Relaxed structures from a DFT study of Si(CH3)3 adsorbed on Al-terminated θ-CuAl2(001)

They can include metastable forms and reference structures, such as a clean host or a free molecule. Learned potentials proposed many of the starting structures, and made any amorphous part.

A slab (Al64C3Cu24H9Si), relaxed in rev-vdW-DF2 with the first 48 atoms held:
101
Lattice="12.0884 0 0 0 12.0884 0 0 0 25" pbc="T T F"
Al 3.979 0.957 6
Al 10.023 0.957 6
Al 0.957 2.065 6
Al 7.001 2.065 6
Al 5.088 3.979 6
Al 11.132 3.979 6
Al 2.065 5.088 6
Al 8.11 5.088 6
Al 3.979 7.001 6
Al 10.023 7.001 6
Al 0.957 8.11 6
Al 7.001 8.11 6
Al 5.088 10.023 6
Al 11.132 10.023 6
Al 2.065 11.132 6
Al 8.11 11.132 6
Cu 0 0 7.218
Cu 6.044 0 7.218
Cu 3.022 3.022 7.218
Cu 9.066 3.022 7.218
Cu 0 6.044 7.218
Cu 6.044 6.044 7.218
Cu 3.022 9.066 7.218
Cu 9.066 9.066 7.218
Al 2.065 0.957 8.435
Al 8.11 0.957 8.435
Al 5.088 2.065 8.435
Al 11.132 2.065 8.435
Al 0.957 3.979 8.435
Al 7.001 3.979 8.435
Al 3.979 5.088 8.435
Al 10.023 5.088 8.435
Al 2.065 7.001 8.435
Al 8.11 7.001 8.435
Al 5.088 8.11 8.435
Al 11.132 8.11 8.435
Al 0.957 10.023 8.435
Al 7.001 10.023 8.435
Al 3.979 11.132 8.435
Al 10.023 11.132 8.435
Cu 0 0 9.653
Cu 6.044 0 9.653
Cu 3.022 3.022 9.653
Cu 9.066 3.022 9.653
Cu 0 6.044 9.653
Cu 6.044 6.044 9.653
Cu 3.022 9.066 9.653
Cu 9.066 9.066 9.653
Al 3.945 0.924 10.791
Al 10.019 0.939 10.819
Al 0.941 2.084 10.802
Al 6.988 2.071 10.821
Al 5.094 3.964 10.82
Al 11.136 3.978 10.812
Al 2.069 5.11 10.818
Al 8.126 5.103 10.814
Al 3.962 6.997 10.819
Al 10.028 7.005 10.848
Al 0.955 8.138 10.788
Al 7.001 8.112 10.813
Al 5.108 10.005 10.801
Al 11.159 10.021 10.786
Al 8.132 11.135 10.818
Al 2.038 11.104 10.88
Cu 3.012 3.04 12.122
Cu 9.059 3.012 12.126
Cu 6.036 6.034 12.125
Cu 12.079 6.073 12.133
Cu 3.021 9.084 12.128
Cu 9.093 9.055 12.132
Cu 0.018 12.086 12.126
Cu 6.063 12.078 12.123
Al 11.338 8.319 13.015
Al 8.179 0.886 13.089
Al 2.108 0.956 13.08
Al 5.082 2.061 13.108
Al 11.157 2.092 13.101
Al 6.944 3.92 13.088
Al 0.909 3.966 13.098
Al 9.986 5.108 13.11
Al 3.914 5.152 13.089
Al 2.066 7.027 13.122
Al 8.131 6.962 13.109
Al 5.116 8.132 13.1
Al 6.988 9.975 13.098
Al 10.054 11.124 13.125
Al 3.974 11.181 13.071
Al 1.174 10.239 13.485
Si 1.421 10.47 15.956
H 1.306 0.888 16.195
H 3.68 9.386 16.198
H 3.833 11.161 16.201
H 11.767 0.172 16.25
H 0.804 8.088 16.478
H 11.455 9.132 16.515
C 0.723 0.032 16.572
C 3.214 10.319 16.552
C 0.433 9.08 16.783
H 0.746 0.07 17.674
H 3.25 10.316 17.655
H 0.512 9.149 17.881

A slab (Al64C3Cu24H9Si), relaxed in rev-vdW-DF2 with the first 48 atoms held:
101
Lattice="12.0884 0 0 0 12.0884 0 0 0 25" pbc="T T F"
Al 3.979 0.957 6
Al 10.023 0.957 6
Al 0.957 2.065 6
Al 7.001 2.065 6
Al 5.088 3.979 6
Al 11.132 3.979 6
Al 2.065 5.088 6
Al 8.11 5.088 6
Al 3.979 7.001 6
Al 10.023 7.001 6
Al 0.957 8.11 6
Al 7.001 8.11 6
Al 5.088 10.023 6
Al 11.132 10.023 6
Al 2.065 11.132 6
Al 8.11 11.132 6
Cu 0 0 7.218
Cu 6.044 0 7.218
Cu 3.022 3.022 7.218
Cu 9.066 3.022 7.218
Cu 0 6.044 7.218
Cu 6.044 6.044 7.218
Cu 3.022 9.066 7.218
Cu 9.066 9.066 7.218
Al 2.065 0.957 8.435
Al 8.11 0.957 8.435
Al 5.088 2.065 8.435
Al 11.132 2.065 8.435
Al 0.957 3.979 8.435
Al 7.001 3.979 8.435
Al 3.979 5.088 8.435
Al 10.023 5.088 8.435
Al 2.065 7.001 8.435
Al 8.11 7.001 8.435
Al 5.088 8.11 8.435
Al 11.132 8.11 8.435
Al 0.957 10.023 8.435
Al 7.001 10.023 8.435
Al 3.979 11.132 8.435
Al 10.023 11.132 8.435
Cu 0 0 9.653
Cu 6.044 0 9.653
Cu 3.022 3.022 9.653
Cu 9.066 3.022 9.653
Cu 0 6.044 9.653
Cu 6.044 6.044 9.653
Cu 3.022 9.066 9.653
Cu 9.066 9.066 9.653
Al 10.002 0.939 10.801
Al 3.951 0.955 10.786
Al 6.978 2.068 10.818
Al 11.165 3.946 10.791
Al 5.091 3.961 10.819
Al 2.082 5.106 10.802
Al 8.123 5.093 10.821
Al 3.975 7 10.812
Al 10.017 6.986 10.82
Al 0.953 8.132 10.818
Al 6.984 8.125 10.814
Al 5.083 10.027 10.847
Al 11.149 10.019 10.819
Al 8.11 11.134 10.812
Al 2.067 11.16 10.788
Al 0.985 2.038 10.88
Cu 0.001 0.018 12.128
Cu 3.005 3.019 12.127
Cu 9.048 3.012 12.123
Cu 6.052 6.034 12.126
Cu 0.01 6.062 12.122
Cu 3.032 9.094 12.133
Cu 9.075 9.056 12.125
Cu 6.018 12.077 12.132
Al 3.774 11.339 13.015
Al 8.123 0.908 13.098
Al 5.056 2.058 13.125
Al 11.137 2.114 13.072
Al 6.932 3.908 13.089
Al 0.914 3.977 13.079
Al 3.953 5.115 13.1
Al 10.028 5.082 13.108
Al 8.167 6.942 13.088
Al 2.113 6.988 13.098
Al 5.124 8.13 13.11
Al 11.197 8.174 13.089
Al 0.957 10.049 13.122
Al 6.979 9.984 13.109
Al 9.994 11.154 13.1
Al 1.85 1.171 13.484
Si 1.605 1.399 15.955
H 11.458 0.268 16.196
H 11.269 2.039 16.202
H 3.31 3.226 16.248
H 1.668 3.908 16.192
H 3.689 0.103 16.509
H 2.272 11.12 16.48
C 11.905 1.21 16.552
C 2.268 3.065 16.57
C 2.625 0.031 16.782
H 11.869 1.204 17.655
H 2.244 3.104 17.672
H 2.549 0.101 17.88

A slab (Al64C3Cu24H9Si), relaxed in rev-vdW-DF2 with the first 48 atoms held:
101
Lattice="12.0884 0 0 0 12.0884 0 0 0 25" pbc="T T F"
Al 3.979 0.957 6
Al 10.023 0.957 6
Al 0.957 2.065 6
Al 7.001 2.065 6
Al 5.088 3.979 6
Al 11.132 3.979 6
Al 2.065 5.088 6
Al 8.11 5.088 6
Al 3.979 7.001 6
Al 10.023 7.001 6
Al 0.957 8.11 6
Al 7.001 8.11 6
Al 5.088 10.023 6
Al 11.132 10.023 6
Al 2.065 11.132 6
Al 8.11 11.132 6
Cu 0 0 7.218
Cu 6.044 0 7.218
Cu 3.022 3.022 7.218
Cu 9.066 3.022 7.218
Cu 0 6.044 7.218
Cu 6.044 6.044 7.218
Cu 3.022 9.066 7.218
Cu 9.066 9.066 7.218
Al 2.065 0.957 8.435
Al 8.11 0.957 8.435
Al 5.088 2.065 8.435
Al 11.132 2.065 8.435
Al 0.957 3.979 8.435
Al 7.001 3.979 8.435
Al 3.979 5.088 8.435
Al 10.023 5.088 8.435
Al 2.065 7.001 8.435
Al 8.11 7.001 8.435
Al 5.088 8.11 8.435
Al 11.132 8.11 8.435
Al 0.957 10.023 8.435
Al 7.001 10.023 8.435
Al 3.979 11.132 8.435
Al 10.023 11.132 8.435
Cu 0 0 9.653
Cu 6.044 0 9.653
Cu 3.022 3.022 9.653
Cu 9.066 3.022 9.653
Cu 0 6.044 9.653
Cu 6.044 6.044 9.653
Cu 3.022 9.066 9.653
Cu 9.066 9.066 9.653
Al 3.959 0.94 10.802
Al 9.995 0.955 10.788
Al 0.934 2.069 10.818
Al 5.12 3.945 10.791
Al 11.136 3.962 10.819
Al 2.08 5.094 10.82
Al 8.127 5.108 10.801
Al 3.973 6.987 10.821
Al 10.02 7.001 10.812
Al 0.941 8.126 10.814
Al 6.998 8.132 10.818
Al 5.105 10.019 10.819
Al 11.127 10.028 10.847
Al 2.066 11.135 10.812
Al 8.111 11.16 10.787
Al 7.028 2.038 10.88
Cu 6.046 0.018 12.126
Cu 3.004 3.012 12.122
Cu 9.048 3.021 12.128
Cu 0.009 6.035 12.125
Cu 6.054 6.062 12.123
Cu 3.032 9.058 12.126
Cu 9.077 9.093 12.132
Cu 12.061 12.078 12.133
Al 9.816 11.337 13.015
Al 2.078 0.909 13.098
Al 5.09 2.109 13.078
Al 11.104 2.063 13.123
Al 0.891 3.912 13.089
Al 6.954 3.974 13.074
Al 3.984 5.082 13.108
Al 9.999 5.116 13.1
Al 2.124 6.943 13.088
Al 8.158 6.988 13.098
Al 11.17 8.131 13.109
Al 5.157 8.178 13.089
Al 0.936 9.986 13.11
Al 7.007 10.054 13.125
Al 3.951 11.157 13.1
Al 7.895 1.172 13.483
Si 7.66 1.415 15.954
H 5.151 1.506 16.191
H 8.924 3.575 16.209
H 7.17 3.875 16.196
H 5.73 11.913 16.23
H 9.979 0.598 16.486
H 8.819 11.341 16.507
C 5.955 0.85 16.562
C 7.953 3.188 16.555
C 8.958 0.31 16.783
H 5.918 0.866 17.664
H 7.949 3.224 17.658
H 8.889 0.386 17.881

A slab (Al64C3Cu24H9Si), relaxed in rev-vdW-DF2 with the first 48 atoms held:
101
Lattice="12.0884 0 0 0 12.0884 0 0 0 25" pbc="T T F"
Al 3.979 0.957 6
Al 10.023 0.957 6
Al 0.957 2.065 6
Al 7.001 2.065 6
Al 5.088 3.979 6
Al 11.132 3.979 6
Al 2.065 5.088 6
Al 8.11 5.088 6
Al 3.979 7.001 6
Al 10.023 7.001 6
Al 0.957 8.11 6
Al 7.001 8.11 6
Al 5.088 10.023 6
Al 11.132 10.023 6
Al 2.065 11.132 6
Al 8.11 11.132 6
Cu 0 0 7.218
Cu 6.044 0 7.218
Cu 3.022 3.022 7.218
Cu 9.066 3.022 7.218
Cu 0 6.044 7.218
Cu 6.044 6.044 7.218
Cu 3.022 9.066 7.218
Cu 9.066 9.066 7.218
Al 2.065 0.957 8.435
Al 8.11 0.957 8.435
Al 5.088 2.065 8.435
Al 11.132 2.065 8.435
Al 0.957 3.979 8.435
Al 7.001 3.979 8.435
Al 3.979 5.088 8.435
Al 10.023 5.088 8.435
Al 2.065 7.001 8.435
Al 8.11 7.001 8.435
Al 5.088 8.11 8.435
Al 11.132 8.11 8.435
Al 0.957 10.023 8.435
Al 7.001 10.023 8.435
Al 3.979 11.132 8.435
Al 10.023 11.132 8.435
Cu 0 0 9.653
Cu 6.044 0 9.653
Cu 3.022 3.022 9.653
Cu 9.066 3.022 9.653
Cu 0 6.044 9.653
Cu 6.044 6.044 9.653
Cu 3.022 9.066 9.653
Cu 9.066 9.066 9.653
Al 3.974 0.941 10.819
Al 9.991 0.922 10.791
Al 0.942 2.072 10.819
Al 6.982 2.087 10.8
Al 5.089 3.979 10.813
Al 11.137 3.966 10.822
Al 2.081 5.105 10.814
Al 8.113 5.11 10.817
Al 3.983 7.006 10.848
Al 10.005 6.998 10.819
Al 0.955 8.114 10.812
Al 6.999 8.137 10.785
Al 5.116 10.022 10.789
Al 11.15 10.007 10.803
Al 2.087 11.136 10.818
Al 8.082 11.104 10.88
Cu 6.061 0 12.128
Cu 3.012 3.015 12.124
Cu 9.056 3.041 12.123
Cu 12.078 6.037 12.126
Cu 6.032 6.07 12.131
Cu 3.051 9.057 12.134
Cu 9.062 9.084 12.127
Cu 0.017 12.078 12.121
Al 5.3 8.316 13.015
Al 2.126 0.895 13.091
Al 8.159 0.952 13.069
Al 5.109 2.095 13.101
Al 11.127 2.061 13.108
Al 0.898 3.923 13.088
Al 6.952 3.966 13.097
Al 3.939 5.11 13.109
Al 9.951 5.158 13.089
Al 2.086 6.965 13.11
Al 8.1 7.033 13.125
Al 11.158 8.136 13.101
Al 0.944 9.976 13.098
Al 4.001 11.137 13.119
Al 10.023 11.173 13.083
Al 7.217 10.245 13.488
Si 7.421 10.496 15.961
H 8.376 0.725 16.224
H 6.595 0.776 16.188
H 9.894 10.09 16.214
H 8.992 8.561 16.294
H 4.977 10.159 16.448
H 5.846 8.61 16.503
C 7.463 0.207 16.558
C 8.975 9.619 16.598
C 5.914 9.676 16.768
H 7.441 0.241 17.661
H 9.013 9.656 17.7
H 5.974 9.752 17.866

A slab (Al64C3Cu24H9Si), relaxed in rev-vdW-DF2 with the first 48 atoms held:
101
Lattice="12.0884 0 0 0 12.0884 0 0 0 25" pbc="T T F"
Al 3.979 0.957 6
Al 10.023 0.957 6
Al 0.957 2.065 6
Al 7.001 2.065 6
Al 5.088 3.979 6
Al 11.132 3.979 6
Al 2.065 5.088 6
Al 8.11 5.088 6
Al 3.979 7.001 6
Al 10.023 7.001 6
Al 0.957 8.11 6
Al 7.001 8.11 6
Al 5.088 10.023 6
Al 11.132 10.023 6
Al 2.065 11.132 6
Al 8.11 11.132 6
Cu 0 0 7.218
Cu 6.044 0 7.218
Cu 3.022 3.022 7.218
Cu 9.066 3.022 7.218
Cu 0 6.044 7.218
Cu 6.044 6.044 7.218
Cu 3.022 9.066 7.218
Cu 9.066 9.066 7.218
Al 2.065 0.957 8.435
Al 8.11 0.957 8.435
Al 5.088 2.065 8.435
Al 11.132 2.065 8.435
Al 0.957 3.979 8.435
Al 7.001 3.979 8.435
Al 3.979 5.088 8.435
Al 10.023 5.088 8.435
Al 2.065 7.001 8.435
Al 8.11 7.001 8.435
Al 5.088 8.11 8.435
Al 11.132 8.11 8.435
Al 0.957 10.023 8.435
Al 7.001 10.023 8.435
Al 3.979 11.132 8.435
Al 10.023 11.132 8.435
Cu 0 0 9.653
Cu 6.044 0 9.653
Cu 3.022 3.022 9.653
Cu 9.066 3.022 9.653
Cu 0 6.044 9.653
Cu 6.044 6.044 9.653
Cu 3.022 9.066 9.653
Cu 9.066 9.066 9.653
Al 3.976 0.939 10.819
Al 9.989 0.924 10.791
Al 0.944 2.07 10.822
Al 6.986 2.083 10.803
Al 5.092 3.977 10.812
Al 11.139 3.963 10.819
Al 2.083 5.103 10.814
Al 8.114 5.109 10.817
Al 3.985 7.006 10.848
Al 10.007 6.996 10.818
Al 0.958 8.111 10.813
Al 7 8.139 10.79
Al 5.115 10.021 10.785
Al 11.154 10.004 10.8
Al 2.088 11.135 10.817
Al 8.082 11.104 10.88
Cu 3.016 3.011 12.126
Cu 9.056 3.038 12.121
Cu 12.082 6.034 12.124
Cu 6.035 6.073 12.134
Cu 3.048 9.055 12.131
Cu 9.067 9.083 12.127
Cu 0.019 12.078 12.123
Cu 6.062 12.083 12.128
Al 5.293 8.322 13.015
Al 2.136 0.884 13.089
Al 8.15 0.956 13.083
Al 5.114 2.091 13.101
Al 11.127 2.061 13.107
Al 0.901 3.92 13.088
Al 6.954 3.966 13.098
Al 3.943 5.108 13.11
Al 9.963 5.146 13.091
Al 2.088 6.961 13.109
Al 8.117 7.021 13.117
Al 11.161 8.13 13.101
Al 0.943 9.974 13.097
Al 4.011 11.122 13.125
Al 10.018 11.181 13.068
Al 7.224 10.237 13.486
Si 7.482 10.422 15.96
H 6.979 0.787 16.228
H 9.881 9.688 16.17
H 9.761 11.465 16.226
H 5.487 11.913 16.315
H 7.243 7.962 16.423
H 5.661 8.769 16.493
C 9.28 10.529 16.551
C 6.548 11.937 16.612
C 6.725 8.876 16.754
H 9.319 10.496 17.653
H 6.591 11.971 17.713
H 6.804 8.928 17.853
